Relaxed structures: I4/mmm In(101) on Pm-3n W(110)

11 cells of In(101) on 3 of W(110), with [12-1] along [1-11]; the film is strained by +4.4% and −1.6% in the plane and −1.9% along its normal. The learned potential PET-MAD placed the film on the substrate, for up to three pairs of terminations. DFT then relaxed up to 6 Å on each side of the interface, with the rest of the substrate held and the rest of the film rigid, and the same atoms of each slab alone.

The interface (In55W96), relaxed in r2SCAN+rVV10:
151
Lattice="5.037 7.1235 0 -10.0741 7.1235 0 0 0 40.32" pbc="T T F"
W -1.25 1.777 7.443
W -8.806 8.903 7.444
W -6.287 8.9 7.443
W -3.769 8.903 7.444
W -1.251 8.9 7.443
W 1.268 8.903 7.444
W -2.52 4.515 8.131
W 2.517 4.515 8.131
W -5.033 6.162 8.132
W 0.004 6.162 8.132
W -2.52 11.639 8.131
W -5.033 13.286 8.132
W -5.037 3.604 8.916
W 0 3.604 8.916
W -7.551 7.077 8.915
W -2.514 7.077 8.915
W 2.523 7.077 8.915
W -5.037 10.728 8.916
W 0 0.848 9.902
W -2.518 2.713 9.903
W -5.037 7.971 9.902
W 0 7.971 9.902
W -7.555 9.837 9.903
W -2.518 9.837 9.903
W -6.296 5.343 10.776
W -3.778 5.341 10.774
W -1.259 5.343 10.776
W 1.259 5.341 10.774
W 3.778 5.343 10.776
W -3.778 12.465 10.774
W 0 2.677 11.652
W -7.557 8.007 11.653
W -2.519 8.007 11.653
W 2.518 8.007 11.653
W -5.038 9.8 11.652
W -0.001 9.8 11.652
W 0 0 12.55
W -2.519 3.562 12.55
W 2.519 3.562 12.55
W -5.037 7.123 12.55
W 0 7.123 12.55
W -2.519 10.685 12.55
W -5.037 4.452 13.441
W 0 4.452 13.441
W -7.556 6.233 13.441
W -2.519 6.233 13.441
W 2.518 6.233 13.441
W -5.037 11.576 13.441
W -1.259 1.781 14.331
W 1.259 1.781 14.331
W -6.296 8.904 14.331
W -3.778 8.904 14.331
W -1.259 8.904 14.331
W 1.259 8.904 14.331
W -2.519 4.452 15.222
W 2.519 4.452 15.222
W -5.037 6.233 15.222
W 0 6.233 15.222
W -2.519 11.576 15.222
W -5.037 13.357 15.222
W -5.028 3.556 16.126
W 0.002 3.557 16.115
W -7.554 7.127 16.118
W -2.519 7.133 16.126
W 2.524 7.134 16.121
W -5.035 10.671 16.124
W 0.007 0.879 17.015
W -2.503 2.688 17.024
W -5.036 7.995 17.028
W 0.005 8 17.02
W -7.55 9.806 17.014
W -2.507 9.809 17.024
W -6.29 5.34 17.879
W -3.768 5.347 17.895
W -1.252 5.349 17.885
W 1.268 5.343 17.87
W -6.292 12.463 17.875
W -3.777 12.46 17.869
W 0.02 2.682 18.774
W -7.562 8.008 18.775
W -2.521 8.025 18.804
W 2.551 8.015 18.78
W -5.046 9.781 18.79
W 0.031 9.786 18.791
W -2.48 3.604 19.695
W 2.508 3.557 19.693
W -10.068 7.118 19.701
W -5.052 7.074 19.709
W 0.019 7.089 19.672
W -2.521 10.736 19.688
W -5.018 4.552 20.492
W 0.014 4.65 20.522
W -7.583 6.06 20.492
W -2.512 6.145 20.527
W 2.527 6.071 20.484
W -5.073 11.719 20.468
In -1.189 8.938 21.444
In 1.693 8.685 21.527
In -4.039 9.099 21.539
In -0.231 2.116 21.638
In -6.974 8.577 21.603
In -4.987 13.62 22.547
In 2.354 4.128 22.56
In -2.402 4.163 22.55
In -4.812 6.431 22.576
In -0.113 6.478 22.717
In -2.234 11.444 22.706
In 1.749 7.784 24.818
In -7.385 9.038 24.818
In -4.329 9.78 24.758
In -0.766 9.876 24.79
In -0.333 1.421 24.877
In -2.273 7.231 25.012
In 0.185 4.588 25.081
In 3.546 5.194 25.073
In -3.414 12.912 25.083
In -3.131 4.016 25.263
In -5.451 6.611 25.293
In -2.857 2.263 27.672
In 0.348 2.911 27.672
In -5.147 4.853 27.672
In -1.941 5.501 27.672
In 1.264 6.149 27.672
In 4.47 6.796 27.672
In -7.436 7.444 27.672
In -4.231 8.091 27.672
In -1.025 8.739 27.672
In -6.52 10.682 27.672
In -3.315 11.329 27.672
In -1.492 3.584 30.247
In 1.713 4.232 30.247
In -6.987 5.527 30.247
In -3.782 6.175 30.247
In -0.576 6.822 30.247
In 2.629 7.47 30.247
In -9.277 8.117 30.247
In -6.071 8.765 30.247
In -2.866 9.413 30.247
In 0.339 10.06 30.247
In -5.156 12.003 30.247
In -1.036 1.687 32.924
In -3.325 4.278 32.924
In -0.12 4.925 32.924
In 3.085 5.573 32.924
In -5.615 6.868 32.924
In -2.41 7.516 32.924
In 0.796 8.163 32.924
In -7.904 9.458 32.924
In -4.699 10.106 32.924
In -1.494 10.754 32.924
In -3.783 13.344 32.924

The strained slab of I4/mmm In(101) alone (In55), relaxed in r2SCAN+rVV10:
55
Lattice="5.037 7.1235 0 -10.0741 7.1235 0 0 0 24" pbc="T T F"
In -1.26 3.175 6.77
In 1.947 3.819 6.766
In -6.755 5.117 6.768
In -3.548 5.76 6.77
In -0.343 6.412 6.77
In 2.864 7.056 6.767
In -9.044 7.707 6.764
In -5.837 8.352 6.766
In -2.633 9.002 6.77
In 0.572 9.648 6.775
In -4.921 11.587 6.766
In -0.854 1.35 9.39
In -3.141 3.941 9.395
In 0.068 4.586 9.391
In 3.272 5.235 9.39
In -5.434 6.532 9.391
In -2.229 7.178 9.392
In 0.979 7.821 9.393
In -7.721 9.121 9.389
In -4.518 9.77 9.392
In -1.312 10.417 9.393
In -3.601 13.01 9.389
In -2.728 2.088 11.992
In 0.477 2.736 11.992
In -5.018 4.678 11.992
In -1.812 5.326 11.992
In 1.393 5.973 11.992
In 4.599 6.621 11.992
In -7.307 7.269 11.992
In -4.102 7.916 11.992
In -0.896 8.564 11.992
In -6.391 10.507 11.992
In -3.186 11.154 11.992
In -1.363 3.409 14.566
In 1.842 4.057 14.566
In -6.858 5.352 14.566
In -3.653 6 14.566
In -0.447 6.647 14.566
In 2.758 7.295 14.566
In -9.148 7.942 14.566
In -5.942 8.59 14.566
In -2.737 9.238 14.566
In 0.469 9.885 14.566
In -5.026 11.828 14.566
In -0.907 1.512 17.243
In -3.196 4.103 17.243
In 0.009 4.75 17.243
In 3.215 5.398 17.243
In -5.486 6.693 17.243
In -2.28 7.34 17.243
In 0.925 7.988 17.243
In -7.775 9.283 17.243
In -4.57 9.931 17.243
In -1.365 10.578 17.243
In -3.654 13.169 17.243

The interface (In55W96), relaxed in r2SCAN+rVV10:
151
Lattice="5.037 7.1235 0 -10.0741 7.1235 0 0 0 40.32" pbc="T T F"
W -5.028 6.944 7.194
W 0.009 6.944 7.194
W -5.028 14.067 7.194
W -7.542 6.503 7.873
W -2.505 6.503 7.873
W 2.532 6.503 7.873
W -5.027 4.253 8.057
W 0.01 4.253 8.057
W -5.027 11.376 8.057
W -1.254 1.754 8.893
W -8.809 8.875 8.892
W -6.291 8.877 8.893
W -3.772 8.875 8.892
W -1.254 8.877 8.893
W 1.265 8.875 8.892
W -2.516 4.447 9.475
W 2.521 4.447 9.475
W -2.516 11.57 9.475
W -5.032 6.198 9.598
W 0.005 6.198 9.598
W -5.032 13.322 9.598
W -7.553 7.099 10.543
W -2.516 7.099 10.543
W 2.521 7.099 10.543
W 0.002 3.551 10.571
W -5.035 10.674 10.571
W 0.002 10.674 10.571
W -0.002 0.864 11.435
W -2.52 2.703 11.415
W -5.039 7.988 11.435
W -0.002 7.988 11.435
W -7.557 9.826 11.415
W -2.52 9.826 11.415
W -6.297 5.334 12.285
W -3.776 5.332 12.283
W -1.26 5.334 12.285
W 1.261 5.331 12.283
W -6.297 12.458 12.285
W -3.776 12.455 12.283
W 0 2.671 13.189
W -7.556 8.014 13.189
W -2.519 8.014 13.189
W 2.518 8.014 13.189
W -5.037 9.795 13.189
W 0 9.795 13.189
W 0 0 14.079
W -2.519 3.562 14.079
W 2.519 3.562 14.079
W -5.037 7.123 14.079
W 0 7.123 14.079
W -2.519 10.685 14.079
W -5.037 4.452 14.97
W 0 4.452 14.97
W -7.556 6.233 14.97
W -2.519 6.233 14.97
W 2.518 6.233 14.97
W -5.037 11.576 14.97
W -1.257 1.771 15.854
W -8.808 8.889 15.866
W -6.294 8.893 15.871
W -3.782 8.893 15.868
W -1.262 8.9 15.872
W 1.254 8.898 15.857
W -2.525 4.444 16.725
W 2.528 4.426 16.721
W -0.002 6.254 16.731
W -5.04 6.23 16.755
W -2.52 11.569 16.758
W -5.025 13.378 16.752
W -0.011 3.543 17.601
W -2.518 7.107 17.637
W 2.528 7.13 17.601
W -5.037 10.691 17.638
W -0.009 10.671 17.644
W -7.55 7.125 17.668
W -2.529 2.652 18.498
W -5.029 8.024 18.532
W -2.526 9.76 18.533
W 0 0.927 18.562
W 0.002 8.022 18.578
W -7.549 9.788 18.563
W 1.262 5.304 19.232
W -1.272 5.307 19.32
W -6.287 12.473 19.324
W -6.305 5.291 19.404
W -3.786 5.276 19.365
W -3.789 12.468 19.383
W 2.501 8 20.249
W 0.001 2.868 20.28
W -7.601 7.999 20.273
W -2.404 7.952 20.286
W -5.064 9.899 20.255
W -0.011 9.88 20.293
W -2.504 3.338 21.141
W 2.393 3.749 21.119
W -2.547 10.47 21.124
In 0.207 6.827 21.33
In -5.041 7.182 21.271
In -0.117 0.195 21.391
In -7.536 5.906 22.276
In -2.502 5.918 22.283
In -5.199 11.791 22.28
In -5.004 4.34 22.672
In -0.241 3.869 22.976
In 2.127 8.429 23.076
In -7.936 8.736 23.067
In -1.153 8.693 23.078
In -4.108 9.16 23.24
In 2.493 4.576 24.007
In -2.821 3.693 25.001
In -0.413 6.254 25.005
In -6.497 6.097 25.137
In -4.532 12.537 25.147
In -3.534 6.8 25.198
In 0.178 1.581 25.266
In -6.145 9.245 25.421
In -1.943 10.249 25.442
In 2.613 7.073 25.485
In -2.977 2.354 27.878
In 0.228 3.002 27.878
In -5.267 4.944 27.878
In -2.062 5.592 27.878
In 1.144 6.24 27.878
In 4.349 6.887 27.878
In -7.557 7.535 27.878
In -4.351 8.182 27.878
In -1.146 8.83 27.878
In -6.641 10.773 27.878
In -3.435 11.42 27.878
In -1.137 1.68 30.453
In -3.426 4.271 30.453
In -0.221 4.918 30.453
In 2.985 5.566 30.453
In -5.716 6.861 30.453
In -2.511 7.509 30.453
In 0.695 8.156 30.453
In -8.005 9.451 30.453
In -4.8 10.099 30.453
In -1.595 10.746 30.453
In -3.884 13.337 30.453
In 0.696 0.987 33.13
In -1.593 3.577 33.13
In 1.612 4.225 33.13
In -7.088 5.52 33.13
In -3.883 6.168 33.13
In -0.677 6.815 33.13
In 2.528 7.463 33.13
In -6.172 8.758 33.13
In -2.967 9.406 33.13
In 0.238 10.053 33.13
In -5.257 11.996 33.13
